Relaxed structures: Fd-3m MgAl2O4(100) on Fm-3m GeTe(110)

3 cells of MgAl2O4(100) on 4 of GeTe(110), with [001] along [1-10]; the film is strained by +4.3% and −1.7% in the plane and −1.2% along its normal. The learned potential PET-MAD placed the film on the substrate, for up to three pairs of terminations. DFT then relaxed up to 6 Å on each side of the interface, with the rest of the substrate held and the rest of the film rigid, and the same atoms of each slab alone.

The interface (54 Al, 44 Ge, 27 Mg, 108 O and 44 Te atoms), relaxed in r2SCAN+rVV10:
277
Lattice="-8.4071 0 0 -4.2036 -11.8895 0 0 0 56" pbc="T T F"
Te -8.405 -9.004 7.249
Te -4.201 -9.004 7.249
Te -8.405 -3.06 7.249
Te -4.201 -3.06 7.249
Ge -8.404 -11.718 7.542
Ge -4.2 -11.718 7.542
Ge -8.404 -5.773 7.542
Ge -4.2 -5.773 7.542
Ge -10.505 -8.85 9.136
Ge -6.302 -8.85 9.136
Ge -6.302 -2.905 9.136
Ge -2.098 -2.905 9.136
Te -10.506 -6.012 9.379
Te -6.303 -6.012 9.379
Te -6.303 -0.067 9.379
Te -2.099 -0.067 9.379
Te -8.407 -8.971 11.579
Te -4.204 -8.971 11.579
Te -8.407 -3.026 11.579
Te -4.204 -3.026 11.579
Ge -8.405 -11.697 11.662
Ge -4.202 -11.697 11.662
Ge -8.405 -5.752 11.662
Ge -4.202 -5.752 11.662
Ge -10.509 -8.917 13.615
Ge -6.305 -8.917 13.615
Te -6.305 -5.945 13.615
Te -2.102 -5.945 13.615
Ge -6.305 -2.972 13.615
Ge -2.102 -2.972 13.615
Te -6.305 0 13.615
Te -2.102 0 13.615
Te -8.407 -8.917 15.717
Te -4.204 -8.917 15.717
Ge -8.407 -5.945 15.717
Ge -4.204 -5.945 15.717
Te -8.407 -2.972 15.717
Te -4.204 -2.972 15.717
Ge -4.204 0 15.717
Ge 0 0 15.717
Ge -10.509 -8.917 17.819
Ge -6.305 -8.917 17.819
Te -6.305 -5.945 17.819
Te -2.102 -5.945 17.819
Ge -6.305 -2.972 17.819
Ge -2.102 -2.972 17.819
Te -6.305 0 17.819
Te -2.102 0 17.819
Te -8.407 -8.917 19.921
Te -4.204 -8.917 19.921
Ge -8.407 -5.945 19.921
Ge -4.204 -5.945 19.921
Te -8.407 -2.972 19.921
Te -4.204 -2.972 19.921
Ge -4.204 0 19.921
Ge 0 0 19.921
Ge -10.509 -8.917 22.022
Ge -6.305 -8.917 22.022
Te -6.305 -5.945 22.022
Te -2.102 -5.945 22.022
Ge -6.305 -2.972 22.022
Ge -2.102 -2.972 22.022
Te -6.305 0 22.022
Te -2.102 0 22.022
Ge -8.538 -11.692 24.107
Te -4.252 -8.963 24.121
Te -8.451 -8.929 24.094
Ge -8.289 -5.859 24.088
Ge -4.382 -11.774 24.16
Te -8.309 -2.99 24.194
Ge -4.173 -5.879 24.291
Te -4.159 -3.002 24.309
Te -6.338 -5.99 26.095
Ge -2.111 -2.877 26.231
Te -2.204 -0.014 26.236
Ge -10.744 -8.726 26.282
Ge -6.372 -8.738 26.25
Te -10.45 -5.956 26.294
Ge -6.278 -2.846 26.26
Te -6.174 -0.047 26.383
Ge -4.514 -11.506 28.107
Ge -4.039 -6.016 28.245
Te -8.657 -8.994 28.273
Te -4.301 -8.82 28.312
Te -3.961 -2.876 28.486
Ge -4.804 -0.014 28.909
Te -8.369 -2.876 29.211
Ge -6.666 -5.178 29.37
O -5.175 -11.574 30.012
O -3.223 -5.977 30.105
O -6.11 -0.217 30.304
Al -7.877 -7.881 30.416
Al -7.885 -0.514 30.418
O -7.854 -6.101 30.465
Al -3.942 -4.449 30.534
O -6.495 -8.768 30.931
O -5.652 -4.55 30.894
Mg -6.566 -10.803 31.144
Mg -10.755 -7.183 31.406
Mg -6.793 -3.138 31.485
O -8.816 -7.819 31.918
O -3.492 -3.905 32.178
O -7.737 -0.169 32.204
Al -5.711 -0.096 32.21
O -10.263 -10.224 32.324
O -3.77 -0.157 32.312
Al -5.619 -8.193 32.387
O -3.763 -8.222 32.434
Al -8.048 -6.057 32.368
O -1.806 -2.168 32.362
O -5.549 -1.988 32.43
O -10.003 -5.741 32.518
O -8.09 -4.119 32.547
Al -3.612 -2.033 32.493
O -5.443 -10.155 32.626
Al -3.601 -10.161 32.619
O -6.265 -6.537 32.595
Al -1.589 -3.933 32.584
Mg -4.931 -5.188 33.216
Mg -9.093 -9.097 33.342
Mg -0.586 -1.103 33.392
O -5.606 -0.207 34.239
O -5.59 -8.251 34.321
O -8.166 -5.974 34.309
O -3.843 -1.968 34.308
O -7.761 -10.085 34.444
Al -5.761 -10.076 34.443
O -3.76 -9.973 34.421
Al -3.68 -8.053 34.43
Al -10.068 -6.019 34.404
Al -7.912 -4.083 34.427
O -1.467 -4.102 34.408
O -5.951 -3.985 34.447
Al -5.802 -2.076 34.371
Al -3.703 -0.068 34.376
O -10.183 -7.933 34.488
O -3.618 -6.138 34.457
O -7.744 -2.159 34.481
O -1.763 -0.05 34.528
Mg -6.842 -7.056 35.296
Mg -10.981 -11.087 35.431
Mg -2.688 -3.044 35.442
O -5.959 -10.101 36.296
O -3.561 -7.942 36.298
O -10.163 -6.138 36.296
O -7.765 -3.979 36.298
O -5.959 -2.175 36.296
O -3.561 -0.016 36.298
Al -7.913 -10.013 36.391
Al -10.015 -8.031 36.39
Al -3.709 -6.049 36.391
Al -5.811 -4.068 36.39
Al -7.913 -2.086 36.391
Al -1.608 -0.105 36.39
O -9.867 -9.923 36.483
O -8.061 -8.121 36.484
O -5.663 -5.96 36.483
O -3.857 -4.157 36.484
O -1.46 -1.997 36.483
O -8.061 -0.194 36.484
Mg -4.761 -9.023 37.385
Mg -8.965 -5.059 37.385
Mg -4.761 -1.096 37.385
O -8.059 -9.924 38.288
O -9.869 -8.118 38.288
O -3.855 -5.961 38.288
O -5.665 -4.155 38.288
O -8.059 -1.998 38.288
O -1.461 -0.192 38.288
Al -10.015 -10.013 38.38
Al -7.915 -8.031 38.382
Al -5.811 -6.05 38.38
Al -3.711 -4.068 38.382
Al -1.608 -2.086 38.38
Al -7.915 -0.105 38.382
O -11.971 -10.1 38.474
O -5.957 -7.942 38.474
O -7.767 -6.137 38.474
O -1.753 -3.979 38.474
O -3.563 -2.173 38.474
O -5.957 -0.016 38.474
Mg -6.863 -11.004 39.377
Mg -2.66 -7.04 39.377
Mg -6.863 -3.077 39.377
O -10.163 -10.101 40.276
O -7.765 -7.942 40.279
O -5.959 -6.138 40.276
O -3.561 -3.979 40.279
O -1.756 -2.175 40.276
O -7.765 -0.016 40.279
Al -3.709 -10.013 40.372
Al -5.811 -8.031 40.371
Al -7.913 -6.049 40.372
Al -1.608 -4.068 40.371
Al -3.709 -2.086 40.372
Al -5.811 -0.105 40.371
O -5.663 -9.923 40.464
O -3.857 -8.121 40.465
O -9.867 -5.96 40.464
O -8.061 -4.157 40.465
O -5.663 -1.997 40.464
O -3.857 -0.194 40.465
Mg -8.965 -9.023 41.366
Mg -4.761 -5.059 41.366
Mg -0.558 -1.096 41.366
O -3.855 -9.924 42.269
O -5.665 -8.118 42.269
O -8.059 -5.961 42.269
O -9.869 -4.155 42.269
O -3.855 -1.998 42.269
O -5.665 -0.192 42.269
Al -5.811 -10.013 42.361
Al -3.711 -8.031 42.363
Al -10.015 -6.05 42.361
Al -7.915 -4.068 42.363
Al -5.811 -2.086 42.361
Al -3.711 -0.105 42.363
O -7.767 -10.1 42.455
O -10.16 -7.942 42.454
O -3.564 -6.137 42.455
O -5.957 -3.979 42.454
O -7.767 -2.173 42.455
O -1.753 -0.016 42.454
Mg -11.026 -10.963 43.348
Mg -6.822 -7 43.348
Mg -2.619 -3.037 43.348
O -5.952 -10.102 44.248
O -10.155 -6.139 44.248
O -5.952 -2.175 44.248
Al -7.908 -9.991 44.332
O -3.566 -7.944 44.272
Al -3.704 -6.028 44.332
O -7.77 -3.981 44.272
Al -7.908 -2.065 44.332
O -3.566 -0.018 44.272
Al -10.053 -8.03 44.372
O -8.107 -8.047 44.364
Al -5.85 -4.067 44.372
O -3.904 -4.083 44.364
O -8.107 -0.12 44.364
Al -1.646 -0.104 44.372
O -9.85 -9.9 44.489
O -5.646 -5.937 44.489
O -1.442 -1.974 44.489
Mg -4.677 -9.129 45.361
Mg -8.881 -5.166 45.361
Mg -4.677 -1.203 45.361
O -7.971 -9.808 46.162
Al -7.909 -7.929 46.167
O -3.768 -5.844 46.162
Al -3.705 -3.966 46.167
O -7.971 -1.881 46.162
Al -7.909 -0.003 46.167
O -9.834 -8.077 46.402
O -6.007 -8.043 46.376
O -5.63 -4.114 46.402
O -1.804 -4.08 46.376
O -1.427 -0.151 46.402
O -6.007 -0.117 46.376
O -11.808 -10.127 46.519
Al -9.887 -10.022 46.466
O -7.604 -6.164 46.519
Al -5.683 -6.059 46.466
O -3.401 -2.201 46.519
Al -1.48 -2.096 46.466
Mg -7.042 -10.813 47.586
Mg -2.838 -6.85 47.586
Mg -7.042 -2.886 47.586
Al -5.582 -8.278 48.111
Al -9.785 -4.315 48.111
Al -5.582 -0.352 48.111
O -9.051 -10.718 48.194
O -4.847 -6.755 48.194
O -9.051 -2.791 48.194
O -6.052 -9.718 48.749
O -10.256 -5.755 48.749
O -6.052 -1.791 48.749

The strained slab of Fd-3m MgAl2O4(100) alone (54 Al, 27 Mg and 108 O atoms), relaxed in r2SCAN+rVV10:
189
Lattice="-8.4071 0 0 -4.2036 -11.8895 0 0 0 32" pbc="T T F"
O -5.341 -11.842 6.626
O -9.544 -7.879 6.626
O -5.341 -3.916 6.626
O -6.495 -8.893 7.159
Al -8.068 -8.26 7.238
O -2.292 -4.93 7.159
Al -3.864 -4.296 7.238
O -6.495 -0.967 7.159
Al -8.068 -0.334 7.238
Mg -6.541 -10.91 7.739
Mg -10.744 -6.947 7.739
Mg -6.54 -2.984 7.739
O -10.25 -10.254 8.86
Al -5.796 -8.133 8.867
O -3.802 -8.143 8.939
O -6.047 -6.29 8.86
O -8.006 -4.18 8.939
Al -1.592 -4.169 8.867
O -1.843 -2.327 8.86
Al -5.796 -0.206 8.867
O -3.802 -0.216 8.939
O -12.109 -11.87 8.986
O -7.905 -7.907 8.986
O -3.702 -3.944 8.986
O -5.558 -9.989 9.196
Al -3.631 -10.022 9.211
Al -7.834 -6.059 9.211
O -9.761 -6.025 9.196
O -5.558 -2.062 9.197
Al -3.631 -2.095 9.211
Mg -9.096 -9.118 9.99
Mg -4.893 -5.155 9.99
Mg -0.689 -1.192 9.991
O -5.629 -8.116 10.874
O -9.832 -4.153 10.874
O -5.628 -0.19 10.874
Al -5.805 -10 11.024
O -3.798 -9.866 11.006
Al -3.71 -7.984 11.005
Al -10.009 -6.036 11.024
O -8.001 -5.903 11.006
Al -7.914 -4.02 11.005
Al -5.806 -2.073 11.024
O -3.798 -1.94 11.006
Al -3.71 -0.057 11.005
O -7.777 -10.078 11.091
O -10.169 -7.933 11.117
O -3.573 -6.115 11.091
O -5.966 -3.969 11.117
O -7.777 -2.152 11.091
O -1.762 -0.006 11.117
Mg -11.028 -11.032 12.017
Mg -6.825 -7.069 12.017
Mg -2.621 -3.106 12.017
O -7.769 -11.884 12.916
O -5.964 -10.08 12.913
O -3.566 -7.921 12.916
O -10.167 -6.117 12.913
O -7.769 -3.957 12.916
O -5.964 -2.154 12.913
Al -7.917 -9.991 13.008
Al -10.019 -8.009 13.008
Al -3.714 -6.028 13.008
Al -5.816 -4.046 13.008
Al -7.917 -2.065 13.008
Al -1.612 -0.083 13.008
O -9.871 -9.902 13.101
O -8.065 -8.099 13.102
O -5.668 -5.939 13.101
O -3.862 -4.136 13.102
O -1.464 -1.975 13.101
O -8.065 -0.173 13.102
Mg -4.765 -9.001 14.002
Mg -8.969 -5.038 14.002
Mg -4.765 -1.075 14.002
O -8.063 -9.902 14.905
O -9.873 -8.097 14.906
O -3.86 -5.939 14.905
O -5.669 -4.133 14.906
O -8.063 -1.976 14.905
O -1.466 -0.17 14.906
Al -10.019 -9.991 14.998
Al -7.919 -8.009 14.999
Al -5.816 -6.028 14.998
Al -3.715 -4.046 14.999
Al -1.612 -2.065 14.998
Al -7.919 -0.083 14.999
O -10.165 -11.884 15.091
O -3.568 -10.078 15.091
O -5.961 -7.92 15.091
O -7.771 -6.115 15.091
O -1.757 -3.957 15.091
O -3.568 -2.152 15.091
Mg -6.868 -10.982 15.995
Mg -2.664 -7.019 15.995
Mg -6.868 -3.056 15.995
O -11.973 -11.884 16.896
O -10.167 -10.08 16.894
O -7.769 -7.921 16.896
O -5.964 -6.117 16.894
O -3.566 -3.957 16.896
O -1.76 -2.154 16.894
Al -3.714 -9.991 16.989
Al -5.816 -8.009 16.988
Al -7.917 -6.028 16.989
Al -1.612 -4.046 16.988
Al -3.714 -2.065 16.989
Al -5.816 -0.083 16.988
O -5.668 -9.902 17.081
O -3.862 -8.099 17.083
O -9.871 -5.939 17.081
O -8.065 -4.136 17.083
O -5.668 -1.975 17.081
O -3.862 -0.173 17.083
Mg -8.969 -9.001 17.983
Mg -4.765 -5.038 17.983
Mg -0.562 -1.075 17.983
O -3.86 -9.902 18.886
O -5.669 -8.097 18.887
O -8.063 -5.939 18.886
O -1.466 -4.133 18.887
O -3.86 -1.976 18.886
O -5.669 -0.17 18.887
Al -5.816 -9.991 18.978
Al -3.715 -8.009 18.98
Al -10.019 -6.028 18.978
Al -7.919 -4.046 18.98
Al -5.816 -2.065 18.978
Al -3.715 -0.083 18.98
O -5.961 -11.884 19.072
O -7.771 -10.078 19.072
O -10.165 -7.92 19.072
O -3.568 -6.115 19.072
O -5.961 -3.957 19.072
O -7.771 -2.152 19.072
Mg -11.03 -10.941 19.965
Mg -6.826 -6.978 19.965
Mg -2.623 -3.015 19.965
O -7.774 -11.886 20.89
O -5.956 -10.08 20.865
Al -7.912 -9.97 20.949
O -3.571 -7.923 20.89
O -10.159 -6.117 20.865
Al -3.709 -6.007 20.949
O -7.774 -3.96 20.89
O -5.956 -2.154 20.865
Al -7.912 -2.044 20.949
Al -10.058 -8.008 20.99
O -8.112 -8.025 20.982
O -3.908 -4.062 20.982
Al -5.854 -4.045 20.99
O -8.112 -0.099 20.982
Al -1.651 -0.082 20.99
O -9.854 -9.879 21.107
O -5.65 -5.915 21.107
O -1.447 -1.952 21.107
Mg -4.681 -9.108 21.979
Mg -8.885 -5.145 21.979
Mg -4.681 -1.182 21.979
Al -12.117 -11.871 22.784
O -7.976 -9.786 22.779
Al -7.913 -7.908 22.784
O -3.772 -5.823 22.779
Al -3.71 -3.945 22.784
O -7.976 -1.86 22.779
O -9.838 -8.056 23.019
O -6.012 -8.022 22.994
O -5.635 -4.093 23.019
O -1.808 -4.059 22.994
O -6.012 -0.096 22.994
O -1.431 -0.129 23.019
O -11.812 -10.106 23.136
Al -9.891 -10.001 23.084
O -7.609 -6.143 23.136
Al -5.688 -6.037 23.084
O -3.405 -2.18 23.136
Al -1.484 -2.074 23.084
Mg -7.046 -10.791 24.204
Mg -2.842 -6.828 24.204
Mg -7.046 -2.865 24.204
Al -5.586 -8.257 24.728
Al -9.79 -4.294 24.728
Al -5.586 -0.331 24.728
O -9.055 -10.696 24.811
O -4.851 -6.733 24.811
O -9.055 -2.77 24.811
O -6.056 -9.696 25.367
O -10.26 -5.733 25.367
O -6.057 -1.77 25.367
